Relaxed structures: BaSb on amorphous ZrO2

The learned potential PET-MAD made the oxide and the electrode by melting and quenching. DFT then relaxed the atoms toward forces of 0.1 eV/Å.

A periodic stack of oxide and electrode (Ba13O84Sb13Zr42), relaxed in r2SCAN:
152
Lattice="10.5 0 0 0 10.5 0 0 0 25.4927" pbc="T T T"
O 6.621 5.219 0.071
Zr 3.17 2.303 0.208
Zr 0.931 6.085 0.402
Zr 9.965 2.371 0.884
Zr 9.31 9.311 0.908
Zr 6.686 1.095 1.01
O 7.914 7.59 1.036
O 3.319 0.256 1.055
O 0.405 4.225 1.161
O 5.08 2.673 1.267
O 0.143 0.403 1.352
O 0.116 7.712 1.363
O 7.846 2.832 1.491
O 5.042 8.276 1.583
O 4.679 5.439 1.797
O 7.586 9.922 1.845
Zr 6.598 4.41 1.957
O 2.421 2.47 2.148
O 1.922 5.935 2.326
O 2.453 8.614 2.421
Zr 1.833 0.045 2.503
Zr 6.909 8.065 2.707
Zr 3.745 7.04 2.761
O 5.737 0.903 2.946
O 10.214 2.572 3.02
O 7.418 5.906 3.043
Zr 1.161 4.065 3.249
Zr 4.242 2.414 3.301
Zr 0.743 7.507 3.453
O 9.012 7.845 3.657
O 0.425 9.612 3.672
O 5.867 3.7 3.768
O 10.429 5.591 3.936
O 5.292 7.457 4.003
O 2.964 0.745 4.074
O 8.485 0.688 4.111
O 3.07 3.956 4.228
O 2.619 7.058 4.546
O 7.123 9.109 4.608
Zr 6.532 0.596 4.767
Zr 8.57 6.027 4.77
Zr 9.483 2.27 4.988
Zr 9.37 9.47 5.063
O 8.44 4.056 5.193
O 4.887 1.967 5.281
O 0.796 3.306 5.271
O 0.373 7.858 5.548
O 6.659 5.872 5.728
Zr 6.279 3.795 5.801
Zr 3.468 0.474 6.007
Zr 5.862 7.826 5.958
O 10.088 0.658 6.087
O 7.351 1.947 6.095
Zr 2.663 3.834 6.244
O 5.306 10.019 6.198
Zr 2.199 7.472 6.436
O 2.366 9.509 6.721
O 4.591 4.215 6.822
O 4.231 7.365 6.924
O 2.646 1.958 7.081
O 1.922 5.483 7.185
Sb 8.395 7.994 7.525
Ba 0.736 0.463 8.293
Ba 6.905 0.567 8.451
Ba 10.408 5.575 9.052
Ba 4.648 5.897 9.121
Sb 7.413 3.855 9.457
Sb 2.161 8.479 10.175
Sb 9.449 2.299 10.699
Sb 4.896 9.201 10.796
Sb 0.542 7.2 12.192
Ba 6.235 1.884 12.41
Ba 7.441 6.778 12.374
Sb 4.596 4.777 12.808
Ba 0.376 10.487 12.894
Ba 1.322 4.043 13.098
Ba 3.79 7.95 13.776
Sb 7.952 9.953 14.649
Sb 2.971 1.676 15.043
Sb 6.747 7.567 15.718
Sb 9.342 4.266 15.892
Ba 10.274 7.506 15.859
Ba 5.214 4.421 16.269
Sb 2.366 9.813 16.499
Sb 1.625 3.842 16.57
Ba 5.666 0.296 17.112
Ba 10 1.137 17.448
O 4.478 6.242 18.21
O 5.847 2.975 18.508
O 9.998 7.564 18.538
Zr 6.248 7.019 18.776
O 7.647 5.531 19.014
O 6.511 8.978 18.982
O 7.881 1.234 19.161
Zr 9.646 5.695 19.23
O 1.331 5.551 19.276
O 4.698 0.571 19.534
O 2.603 2.07 19.548
O 9.78 3.564 19.45
O 0.662 10.47 19.508
Zr 7.646 3.157 19.753
Zr 3.204 6.462 19.79
O 2.329 8.359 19.806
Zr 2.766 10.474 19.787
Zr 1.358 3.598 19.909
Zr 0.208 8.675 20.039
Zr 4.614 2.688 20.075
O 3.309 4.412 20.437
Zr 6.922 10.372 20.376
O 5.144 7.097 20.536
O 8.766 9.273 20.596
O 6.121 4.237 20.687
O 6.221 1.776 21.138
O 9.794 5.934 21.18
O 2.508 0.243 21.727
O 5.417 9.715 21.805
O 8.393 3.189 21.876
O 1.118 3.699 21.934
O 2.898 6.554 21.887
O 0.401 8.441 22.149
O 4.345 2.891 22.309
O 7.564 0.198 22.537
Zr 5.323 7.766 22.469
Zr 6.362 4.021 22.609
Zr 8.964 9.217 22.63
Zr 2.956 4.581 22.651
O 7.368 7.877 22.751
O 10.11 0.52 22.988
Zr 5.304 0.936 22.994
Zr 9.848 4.847 22.981
O 4.969 5.485 23.091
O 7.805 5.315 23.182
Zr 8.581 1.804 23.438
Zr 1.909 7.664 23.362
O 3.751 8.636 23.441
Zr 1.597 0.528 23.505
O 1.346 5.603 23.736
O 6.565 2.341 23.893
O 3.566 1.094 24.078
O 9.598 3.263 24.372
Zr 7.74 6.862 24.636
O 5.612 7.489 24.614
O 9.066 8.679 24.566
O 1.691 9.391 24.578
O 9.665 6.083 24.684
O 3.409 4.126 24.75
O 1.29 1.955 25.029
O 5.668 10.482 25.026
Zr 4.633 5.775 25.245
O 8.55 0.925 25.406
O 2.921 7.02 25.446
Zr 4.057 9.161 25.478

A periodic stack of oxide and electrode (Ba13O84Sb13Zr42), relaxed in r2SCAN:
152
Lattice="10.5 0 0 0 10.5 0 0 0 26.0629" pbc="T T T"
O 7.984 7.247 0.059
Zr 6.829 5.466 0.199
Zr 1.848 3.102 0.295
O 5.683 9.71 0.303
Zr 7.006 0.93 0.426
O 2.791 1.221 0.604
Zr 9.218 3.281 0.622
O 0.405 4.59 1.122
O 2.982 6.622 1.243
Zr 8.955 8.685 1.257
O 0.18 2.057 1.435
O 0.04 7.122 1.448
O 7.589 2.626 1.705
Zr 1.875 8.403 1.728
O 3.217 3.445 1.853
O 8.45 5.014 1.877
O 5.739 4.968 2.029
O 0.242 9.63 1.964
O 8.225 0.051 2.132
O 5.545 1.231 2.2
O 3.286 9.823 2.433
Zr 3.587 1.423 2.582
Zr 3.707 5.324 2.631
O 8.086 7.835 2.812
Zr 10.29 5.642 2.87
Zr 10.444 0.821 3.05
Zr 7.196 4.253 3.291
Zr 7.042 0.785 3.608
O 1.76 1.48 3.646
O 1.643 5.016 3.593
O 2.122 7.853 3.648
O 4.577 6.882 3.694
O 5.86 9.532 3.687
O 8.935 1.779 3.952
Zr 3.995 8.835 4.167
O 9.148 4.498 4.299
O 10.24 6.949 4.441
O 4.059 4.344 4.53
Zr 7.104 8.116 4.531
O 6.633 2.685 4.585
O 4.042 1.07 4.713
O 6.966 5.859 4.722
O 7.896 9.98 5.063
O 0.202 10.488 5.136
Zr 1.976 4.364 5.492
Zr 1.398 7.544 5.612
Zr 2.013 0.889 5.704
Zr 4.967 5.948 5.67
O 2.74 9.348 5.725
Zr 9.171 2.689 5.796
O 0.635 2.766 5.755
O 5.335 7.986 5.821
Zr 9.046 5.92 5.904
Zr 4.954 2.659 5.966
O 2.958 6.228 6.088
O 8.216 7.746 6.268
O 2.948 2.798 6.527
O 0.558 5.557 6.455
Zr 9.275 9.768 6.611
O 5.425 4.439 6.89
O 8.781 1.256 7.031
O 8.555 4.247 6.951
O 0.166 8.273 6.95
O 5.594 1.57 7.376
Ba 4.948 9.632 7.81
Sb 1.405 0.206 8.739
Ba 7.17 2.971 8.893
Ba 2.26 3.333 9.194
Ba 10.272 7.09 9.263
Sb 8.039 9.723 9.585
Sb 2.707 8.54 10.233
Sb 6.911 7.243 10.58
Sb 9.835 4.11 11.418
Sb 4.615 3.126 11.591
Ba 5.358 10.203 11.987
Ba 0.114 10.344 12.044
Sb 8.915 6.635 12.545
Ba 2.434 5.703 12.952
Sb 0.355 2.869 13.771
Sb 3.404 1.851 13.909
Ba 6.925 3.855 13.895
Sb 6.252 0.808 15.309
Ba 7.311 8.001 15.512
Sb 4.35 6.189 15.936
Ba 3.248 9.521 16.484
Sb 10.475 8.178 16.633
Ba 2.217 3.637 16.74
Ba 8.825 0.885 18.034
O 7.298 7.494 18.389
Ba 6.274 4.847 18.469
O 4.25 9.151 18.84
O 1.065 4.772 18.852
Zr 9.224 7.597 19.042
O 3.802 4.047 19.178
Sb 1.563 1.313 19.278
Zr 2.681 5.788 19.561
O 1.877 7.639 19.738
Zr 5.859 8.307 19.661
O 6.135 2.576 19.752
O 8.887 3.113 19.774
O 9.027 9.417 19.767
O 4.807 6.445 20.07
Zr 4.22 2.474 20.349
Zr 2.801 9.257 20.311
Zr 0.072 4.016 20.441
O 9.456 5.906 20.399
O 6.464 10.046 20.688
O 3.839 0.542 21.131
O 7.186 7.493 21.151
Zr 7.456 2.863 21.286
O 1.841 5.235 21.263
O 4.531 8.462 21.497
O 6.672 4.86 21.569
Zr 8.24 9.705 21.639
O 8.591 1.223 22.021
O 3.428 3.062 22.128
Zr 5.479 6.402 22.114
O 1.782 9.573 22.102
O 0.84 3.044 22.332
Zr 8.565 6.103 22.28
O 9.444 8.161 22.324
Zr 2.04 1.223 22.397
O 5.885 1.996 22.441
O 8.929 3.948 22.386
Zr 5.14 10.167 22.498
Zr 2.164 4.734 23.202
O 4.211 5.294 23.34
Zr 0.742 8.173 23.282
O 6.989 9.665 23.288
O 10.459 6.029 23.413
O 2.406 7.062 23.381
O 0.472 0.747 23.589
Zr 9.709 2.258 23.599
O 6.985 6.745 23.559
O 3.642 0.697 23.681
Zr 4.862 2.973 23.954
O 4.69 8.798 24.144
O 2.915 3.176 24.616
O 0.239 3.269 25.043
Zr 6.685 8.444 24.961
O 6.034 4.134 25.066
O 1.946 5.437 25.241
Zr 3.461 7.003 25.189
O 0.144 8.045 25.152
O 5.416 1.52 25.325
O 8.409 1.968 25.268
O 8.711 4.877 25.415
Zr 10.424 6.012 25.541
Zr 3.978 10.416 25.569
O 5.386 6.834 25.783
O 8.104 9.774 25.773
O 2.719 8.784 25.899

A periodic stack of oxide and electrode (Ba13O84Sb13Zr42), relaxed in r2SCAN:
152
Lattice="10.5 0 0 0 10.5 0 0 0 25.8086" pbc="T T T"
O 3.131 2.264 0.049
O 5.718 2.64 0.056
Zr 7.637 9.603 0.13
Zr 4.126 4.138 0.247
Zr 7.968 2.38 0.345
O 1.819 8.191 0.308
O 9.811 3.371 0.428
O 9.563 8.717 0.745
O 8.901 0.622 0.944
O 1.008 1.129 0.894
O 7.809 6.139 1.118
O 3.357 10.46 1.173
O 6.235 0.398 1.318
O 0.191 6.024 1.399
O 3.791 5.684 1.57
Zr 5.733 6.745 1.596
O 4.598 8.358 1.832
O 1.656 3.586 1.859
O 7.189 8.491 1.97
Zr 2.657 1.718 2.232
O 7.676 3.075 2.212
Zr 2.447 8.725 2.173
O 4.252 3.297 2.316
Zr 9.205 7.258 2.265
Zr 10.289 0.085 2.41
Zr 10.084 3.879 2.425
O 0.381 8.486 3.054
Zr 5.685 9.716 3.107
O 1.851 0.025 3.202
Zr 6.014 2.418 3.194
Zr 2.695 4.904 3.18
O 8.982 5.307 3.311
O 4.43 0.904 3.391
O 10.355 2.112 3.374
O 5.931 6.264 3.51
O 2.503 6.946 3.453
O 6.949 0.772 3.88
O 0.765 4.539 4.173
O 3.971 9.002 4.246
O 9.376 10.209 4.227
O 2.583 2.435 4.348
O 8.817 7.443 4.468
O 5.922 3.309 4.938
O 6.57 9.005 4.927
O 3.51 5.127 5.014
Zr 2.945 0.221 5.074
Zr 6.723 6.971 5.123
Zr 9.654 5.572 5.2
Zr 0.095 8.781 5.235
Zr 3.275 7.317 5.299
Zr 0.669 2.575 5.421
Zr 7.902 10.4 5.549
O 1.017 0.617 5.669
O 9.342 3.593 5.885
Zr 3.886 3.314 6.048
O 0.52 6.817 5.962
O 2.128 8.868 5.956
O 7.692 5.578 6.228
O 5.044 7.094 6.272
O 4.014 1.26 6.405
Zr 7.276 3.429 6.629
O 9.229 9.203 6.61
O 7.28 1.441 6.674
O 1.992 3.488 6.728
O 5.299 3.753 7.425
Sb 9.966 1.524 8.561
Ba 5.224 1.066 8.752
Ba 5.746 6.141 8.769
Ba 0.912 4.557 8.881
Ba 0.058 8.805 8.998
Sb 7.998 3.299 9.64
Sb 7.14 9.07 10.343
Sb 1.676 1.476 10.355
Sb 2.951 6.949 10.583
Sb 8.511 6.569 10.81
Ba 8.823 0.985 12.078
Sb 0.569 6.906 12.17
Ba 2.717 3.893 12.812
Ba 2.204 9.971 13.204
Ba 5.921 7.66 13.454
Sb 5.235 1.187 14.175
Ba 9.198 4.819 14.389
Sb 5.643 4.046 14.893
Sb 0.139 1.652 15.056
Sb 3.506 5.77 15.583
Sb 8.518 7.759 15.913
Sb 4.283 9.82 16.131
Ba 7.612 0.425 16.759
Ba 1.212 8.309 16.925
Ba 2.73 2.478 17.26
Ba 6.278 6.112 17.789
O 1.641 6.509 18.725
O 4.866 1.463 19.123
O 4.106 4.464 19.054
O 2.408 10.111 19.197
O 10.259 8.656 19.345
Zr 4.521 9.973 19.323
O 0.705 2.16 19.364
O 6.96 4.047 19.445
O 6.634 9.64 19.367
Zr 3.284 6.139 19.827
O 4.609 7.673 19.811
Zr 0.607 0.105 19.891
Zr 5.181 3.159 20.12
O 7.286 6.71 20.196
Zr 8.233 8.767 20.162
O 9.851 4.894 20.26
Zr 0.37 6.724 20.261
Zr 0.545 3.234 21.019
Zr 7.951 4.692 21.023
O 1.765 5.002 21.097
O 9.241 10.326 21.134
O 1.988 7.634 21.161
O 4.083 10.37 21.443
O 3.634 2.833 21.491
O 9.452 7.436 21.506
O 4.348 5.639 21.602
O 0.915 1.131 21.659
Zr 5.849 7.029 21.675
O 6.345 3.636 21.831
O 9.187 2.937 21.866
O 7.146 8.73 22.066
O 6.924 1.089 22.233
Zr 2.813 1.228 22.484
Zr 8.982 1.02 22.798
O 7.317 5.992 22.761
O 4.607 8.197 22.821
Zr 5.69 10.043 22.83
Zr 2.961 4.655 22.915
Zr 2.544 8.311 22.936
O 1.662 3.048 23.149
Zr 9.032 7.855 23.4
Zr 6.157 2.69 23.587
O 4.624 1.224 23.691
O 2.517 6.497 23.734
O 2.304 10.187 23.847
O 0.574 8.175 23.891
O 4.507 3.972 23.95
O 9.065 9.763 24.123
O 10.417 1.38 24.302
O 7.687 3.731 24.515
O 9.641 6.125 24.457
O 7.466 1.158 24.586
O 7.51 7.786 24.804
O 5.724 9.674 24.846
Zr 7.578 5.714 24.975
O 2.073 4.627 25.201
Zr 1.082 2.709 25.348
Zr 0.508 9.921 25.311
Zr 0.977 6.478 25.351
O 5.65 5.574 25.683
Zr 4.719 0.715 25.773

A periodic stack of oxide and electrode (Ba13O84Sb13Zr42), relaxed in r2SCAN:
152
Lattice="10.5 0 0 0 10.5 0 0 0 26.1651" pbc="T T T"
O 2.221 5.355 0.136
Zr 3.17 9.028 0.132
O 5.645 3.691 0.204
Zr 7.449 4.981 0.198
Zr 6.898 8.431 0.177
O 8.21 2.878 0.272
O 7.662 10.312 0.261
Zr 6.556 1.604 0.474
Zr 4.244 5.421 0.475
O 0.193 3.666 1.038
O 10.223 1.187 1.08
O 8.231 7.019 1.238
O 3.758 7.381 1.282
O 10.004 9.058 1.56
O 2.428 9.888 1.775
O 0.331 6.547 1.901
O 5.074 1.278 1.965
Zr 1.372 4.821 2.01
O 3.32 4.059 2.056
O 6.054 8.858 2.095
O 7.932 4.377 2.208
O 5.559 5.813 2.174
Zr 9.202 2.713 2.255
O 7.552 1.446 2.364
Zr 0.728 0.023 2.521
Zr 3.815 2.372 3.132
Zr 4.778 7.504 3.074
Zr 9.439 7.709 3.058
Zr 6.401 0.047 3.356
O 1.987 1.57 3.394
O 10.455 4.001 3.57
O 9.924 1.383 3.724
Zr 6.715 4.976 3.67
O 2.976 6.823 3.945
O 8.091 9.149 3.972
O 5.238 3.589 4.123
O 8.047 6.502 4.117
O 0.319 9.266 4.183
O 5.397 9.006 4.548
O 4.846 1.062 4.581
O 5.484 6.322 4.817
O 0.007 6.748 4.768
Zr 0.791 2.662 4.892
O 2.653 3.617 4.854
O 7.404 0.954 5.119
O 7.682 3.914 5.191
Zr 1.764 7.73 5.229
Zr 9.251 0.011 5.331
Zr 3.848 5.135 5.545
Zr 9.249 5.304 5.623
Zr 6.051 2.471 5.742
Zr 7.182 7.924 5.7
O 0.148 1.196 6.204
O 2.789 9.218 6.2
Zr 4.611 10.03 6.217
O 0.058 3.985 6.337
O 2.627 6.36 6.565
O 8.518 9.178 6.607
O 4.954 4.01 6.752
O 8.126 6.458 6.753
O 5.263 1.234 7.128
O 5.784 8.647 7.082
Ba 0.494 2.481 8.531
Ba 2.676 7.746 8.976
Ba 4.904 2.961 9.238
Ba 7.367 8.857 9.207
Sb 8.119 1.707 9.83
Sb 2.755 0.509 10.363
Sb 5.326 6.631 11.129
Sb 10.075 7.344 11.058
Sb 1.15 4.962 11.155
Ba 7.962 4.594 11.953
Sb 6.553 1.234 12.117
Ba 10.33 0.528 12.335
Ba 2.567 7.931 12.844
Ba 3.612 2.618 13.422
Sb 0.325 3.982 13.763
Sb 5.216 5.752 13.927
Sb 9.492 7.716 13.899
Ba 6.26 9.085 14.149
Sb 7.8 1.797 14.756
Sb 0.864 6.234 15.378
Sb 2.966 10.312 15.386
Ba 8.024 5.274 16.105
Ba 10.204 10.117 16.673
Ba 3.837 7.351 16.921
Sb 7.194 8.51 17.567
Ba 5.164 1.178 17.691
O 7.157 4.991 19.172
O 4.694 6.507 19.172
O 7.266 1.601 19.349
O 0.042 9.693 19.455
O 0.079 2.643 19.636
Zr 6.578 6.742 19.799
O 2.615 0.882 19.919
O 4.957 3.068 19.88
O 5.267 10.097 19.928
O 0.261 6.213 19.96
O 2.601 7.96 20.087
Zr 6.95 3.285 20.33
Zr 7.248 10.239 20.272
O 2.413 4.389 20.422
Zr 0.415 0.956 20.557
Zr 0.517 8.106 20.572
Zr 0.232 4.379 20.733
Zr 3.429 6.138 20.705
Zr 3.35 2.567 20.943
O 7.696 8.243 20.88
Zr 3.542 9.76 20.904
O 8.986 0.774 21.281
O 8.685 4.291 21.298
O 5.242 6.154 21.691
O 1.586 9.56 21.87
O 1.389 2.051 21.987
O 3.927 0.855 22.25
O 6.511 2.76 22.251
O 6.783 10.275 22.326
O 10.142 7.975 22.393
O 2.548 6.586 22.512
O 4.363 8.696 22.522
O 0.38 4.821 22.682
O 3.58 3.45 22.767
Zr 8.169 8.501 22.921
O 7.541 6.58 23.092
Zr 8.13 1.338 23.163
Zr 8.769 4.955 23.268
Zr 5.178 6.952 23.633
Zr 1.808 8.307 23.592
O 9.222 2.947 23.699
Zr 2.331 1.568 23.804
O 9.056 10.165 23.753
Zr 5.048 10.33 23.858
Zr 5.328 3.274 23.969
Zr 2.068 5.115 24.068
O 6.349 8.6 24.215
O 7.049 4.389 24.342
O 2.932 10.021 24.345
O 6.511 1.394 24.508
O 4.253 5.104 24.493
O 0.812 6.631 24.466
O 1.564 3.28 24.671
O 0.731 0.898 24.827
O 4.141 1.778 24.771
O 3.464 7.533 24.768
O 8.757 8.196 25.204
Zr 10.187 2.585 25.45
O 9.245 5.329 25.396
O 1.024 8.781 25.566
Zr 9.714 10.187 25.721
O 6 6.513 25.779
O 5.012 9.78 25.928
Zr 10.193 7.114 26.123

A periodic stack of oxide and electrode (Ba13O84Sb13Zr42), relaxed in r2SCAN:
152
Lattice="10.5 0 0 0 10.5 0 0 0 25.3139" pbc="T T T"
O 8.104 6.333 0.04
Zr 2.437 2.67 0.177
Zr 2.499 7.812 0.229
Zr 7.521 3.304 0.302
Zr 9.926 0.011 0.483
Zr 10.062 5.544 0.622
O 1.046 9.333 0.763
O 6.24 10.138 0.79
O 3.567 1.129 0.911
O 0.874 1.55 0.876
O 8.721 1.663 1.205
O 0.972 4.043 1.231
O 6.131 4.676 1.312
O 1.253 6.609 1.268
O 6.101 2.129 1.374
O 3.616 3.985 1.369
O 3.891 6.542 1.414
O 3.46 9.091 1.469
O 6.317 7.521 1.69
O 8.777 4.224 1.827
O 8.731 9.651 2.126
Zr 2.077 0.15 2.152
O 9.424 6.733 2.185
Zr 7.162 0.508 2.301
Zr 2.373 5.287 2.436
Zr 7.509 5.968 2.371
Zr 10.275 2.61 2.458
Zr 4.588 8.064 2.786
Zr 5.27 3.439 2.867
O 5.952 9.678 3.45
O 3.805 2.026 3.461
Zr 9.549 8.31 3.47
O 1.278 1.633 3.627
O 2.829 7.003 3.746
O 0.68 9.585 3.675
O 1.08 4.323 3.82
O 6.321 1.815 3.914
O 3.834 4.56 3.92
O 6.623 4.732 3.874
O 3.331 9.715 4.032
O 9.05 1.732 4.061
O 7.863 7.128 4.072
O 5.301 7.371 4.605
Zr 4.675 0.638 4.668
O 0.283 7.198 4.906
Zr 2.485 2.938 4.951
Zr 1.902 8.511 5.048
O 8.726 9.464 4.983
Zr 0.069 0.729 5.245
Zr 6.872 8.627 5.237
O 9.112 4.679 5.469
Zr 3.905 6.061 5.521
Zr 7.601 1.689 5.662
Zr 0.405 5.309 5.678
Zr 7.273 5.394 5.826
O 6.247 0.053 5.952
O 3.749 1.731 6.053
O 0.886 2.379 6.055
O 2.428 4.721 6.084
O 3.115 7.696 6.425
O 1.096 9.813 6.368
O 7.119 3.305 6.579
O 5.356 5.277 6.55
O 7.349 7.328 6.616
O 9.13 0.971 6.709
Ba 9.268 8.814 7.843
Ba 5.091 3.637 8.448
Sb 0.502 5.843 8.53
Ba 3.031 9.421 8.49
Ba 9.544 2.628 8.667
Sb 6.28 0.507 9.564
Sb 8.353 5.707 9.701
Sb 4.14 6.992 10.605
Sb 0.399 0.103 10.732
Ba 7.983 8.591 11.649
Sb 7.327 1.969 11.721
Ba 1.182 5.391 11.825
Sb 5.236 4.541 11.915
Sb 2.115 8.666 11.954
Ba 3.755 1.252 12.42
Ba 4.989 7.707 13.933
Sb 6.837 0.472 14.185
Ba 7.783 4.053 14.383
Ba 10.498 10.208 14.368
Sb 3.912 4.41 14.471
Sb 1.354 3.121 14.644
Sb 8.501 7.295 15.081
Sb 2.812 9.028 16.041
Ba 3.869 1.691 16.699
Ba 0.972 6.214 16.775
Ba 6.534 9.045 17.654
O 1.86 1.003 18.317
Zr 2.534 9.574 18.843
O 4.405 10.2 18.897
O 4.342 5.005 18.96
O 10.104 6.515 19.023
O 2.129 7.528 19.146
O 8.007 4.13 19.194
O 6.701 6.896 19.193
O 1.412 4.385 19.302
O 6.87 0.715 19.351
Zr 1.465 2.332 19.675
O 9.955 2.577 19.748
Zr 6.193 4.966 19.672
Zr 9.832 4.783 20
Zr 2.957 5.889 20.096
Zr 7.945 2.129 20.194
O 3.428 1.982 20.404
O 1.073 9.674 20.374
O 5.969 3.003 20.511
Zr 0.118 7.855 20.493
Zr 5.153 0.608 20.58
O 8.724 8.83 20.705
Zr 7.183 7.553 20.997
O 4.305 6.972 21.186
O 5.986 9.215 21.287
O 9.073 6.287 21.367
O 1.388 6.582 21.45
O 3.444 9.911 21.538
O 6.598 5.502 21.587
O 1.24 1.664 21.709
O 8.861 1.039 21.791
O 0.163 4.182 21.816
O 3.035 4.47 21.779
O 8.261 3.517 22.067
Zr 3.099 2.497 22.398
O 4.979 1.532 22.517
O 0.088 8.769 22.55
Zr 1.632 10.157 22.524
Zr 6.265 3.191 22.564
Zr 4.408 8.404 22.56
Zr 8.879 9.725 22.684
Zr 10.01 2.525 22.829
Zr 1.508 5.305 22.983
O 7.609 7.688 23.092
Zr 8.351 5.626 23.243
O 2.621 8.605 23.654
O 10.374 0.578 23.779
O 2.805 0.995 23.83
O 1.461 3.309 23.76
O 5.493 9.62 23.888
O 10.359 6.087 23.989
O 6.612 4.61 24.102
O 6.872 1.947 24.189
O 4.238 3.325 24.202
O 5.154 7.121 24.311
O 9.211 3.811 24.471
O 2.806 5.868 24.456
O 8.452 9.498 24.686
Zr 5.102 0.899 24.771
Zr 4.71 5.259 25.094
Zr 6.775 8.293 25.063

A periodic stack of oxide and electrode (Ba13O84Sb13Zr42), relaxed in r2SCAN:
152
Lattice="10.5 0 0 0 10.5 0 0 0 25.8055" pbc="T T T"
O 10.385 8.204 0.009
Zr 6.483 8.248 0.297
Zr 7.986 1.508 0.433
Zr 3.672 3.177 0.649
O 0.252 5.122 0.642
Zr 3.949 10.312 0.593
O 7.228 3.491 0.95
O 7.101 10.223 0.916
O 1.794 2.469 1.199
O 5.791 6.432 1.207
O 9.679 2.576 1.295
Zr 9.799 6.667 1.263
O 4.812 8.73 1.513
O 2.062 10.11 1.463
O 10.065 0.016 1.794
O 2.272 7.324 1.832
O 7.974 8.018 1.846
O 4.539 1.408 1.873
O 3.967 4.63 2.03
O 8.625 5.462 2.491
Zr 4.112 6.944 2.454
O 7.67 1.439 2.628
Zr 8.293 9.81 2.64
Zr 0.743 1.728 2.74
Zr 8.133 3.468 2.858
O 10.224 7.563 3.149
Zr 1.525 8.721 3.077
Zr 5.612 1.167 3.684
O 9.943 2.92 3.847
O 6.099 3.21 3.799
O 3.489 8.583 3.756
O 2.391 2.706 3.924
O 6.552 9.894 3.864
O 1.176 0.152 3.992
Zr 3.741 4.247 4.042
O 2.635 5.85 4.188
O 5.207 6.129 4.18
Zr 8.79 6.485 4.293
O 9.106 9.935 4.554
O 8.085 4.498 4.743
O 4.077 0.697 4.973
O 1.351 8.409 5.275
O 7.523 7.632 5.367
O 10.189 5.845 5.532
Zr 3.47 9.278 5.647
O 6.754 1.356 5.691
O 4.405 3.373 5.792
Zr 10.051 3.636 5.788
Zr 7.425 9.889 5.825
Zr 6.611 3.485 5.899
Zr 0.226 10.201 5.889
Zr 2.594 2.065 5.982
Zr 1.71 6.286 6.019
Zr 5.605 6.889 5.956
O 0.457 1.758 6.077
O 1.546 4.154 6.084
O 3.605 7.258 6.362
O 5.504 9.06 6.46
O 2.258 0.019 6.708
O 6.274 5.293 6.912
O 8.426 3.425 6.998
O 9.05 9.977 7.073
Sb 0.912 6.75 8.794
Sb 2.759 3.018 8.868
Ba 8.087 5.067 9.015
Ba 4.562 10.4 9.053
Ba 9.988 9.743 9.686
Sb 0.03 2.563 9.861
Sb 4.756 3.223 10.839
Sb 2.516 8.119 10.759
Sb 7.002 9.268 11.338
Ba 1.51 4.898 11.781
Sb 0.375 1.535 12.458
Ba 7.505 2.142 12.458
Ba 5.434 6.537 12.647
Ba 3.555 0.42 12.916
Sb 8.863 5.493 13.611
Ba 9.776 9.041 13.706
Sb 6.441 9.491 14.18
Sb 6.778 4.326 15.231
Sb 0.736 6.233 15.244
Ba 10.298 2.889 15.71
Sb 2.827 1.398 16.038
Ba 3.575 4.686 16.717
Ba 8.068 7.169 16.888
Ba 5.943 1.478 17.21
Sb 9.07 10.483 17.326
Ba 1.667 9.058 17.488
O 0.414 3.269 18.52
O 1.423 6.608 18.999
O 9.169 6.015 19.168
O 7.229 8.142 19.245
O 5.576 3.219 19.26
O 3.821 5.28 19.252
O 1.001 0.059 19.65
Zr 10.224 1.671 19.566
Zr 0.329 4.947 19.567
O 3.354 8.742 19.56
O 8.135 1.684 19.728
O 5.697 0.06 19.788
Zr 7.617 10.033 19.885
O 3.285 1.814 20.165
Zr 2.939 6.855 20.222
Zr 7.151 3.328 20.418
Zr 3.871 3.667 20.525
Zr 8.213 7.058 20.591
Zr 3.878 10.451 20.576
O 9.238 8.822 20.823
O 9.567 3.774 20.862
O 1.823 4.788 21.03
O 7.363 5.261 21.173
Zr 0.517 9.596 21.317
O 1.625 7.819 21.623
O 10.105 0.982 21.654
O 5.505 3.732 21.773
O 3.93 5.863 21.984
O 6.664 7.691 21.964
O 7.509 10.424 22.048
O 2.307 10.417 22.141
O 4.283 8.745 22.211
O 7.631 2.608 22.308
O 4.846 0.83 22.584
Zr 5.872 5.973 22.626
O 9.229 6.475 22.556
O 3.265 3.105 22.687
Zr 8.981 4.361 22.777
Zr 6.001 9.477 23.063
Zr 8.768 1.1 23.187
Zr 2.285 4.947 23.199
Zr 2.625 8.416 23.321
Zr 2.712 1.334 23.525
Zr 5.651 2.583 23.503
O 0.226 9.188 23.483
O 0.366 4.526 23.566
O 7.112 4.651 23.732
Zr 9.267 7.804 24.062
O 2.404 6.691 24.158
O 7.617 8.806 24.311
O 9.16 2.904 24.359
O 6.909 1.37 24.468
O 1.018 1.474 24.54
O 5.786 6.773 24.457
O 2.533 9.868 24.79
O 5.141 9.443 24.903
O 2.413 3.908 25.023
O 9.25 0.369 25.064
O 4.043 1.55 25.073
O 5.085 3.909 25.052
Zr 0.403 3.395 25.507
O 8.364 6.457 25.5
Zr 6.638 5.15 25.704
Zr 0.576 10.144 25.651
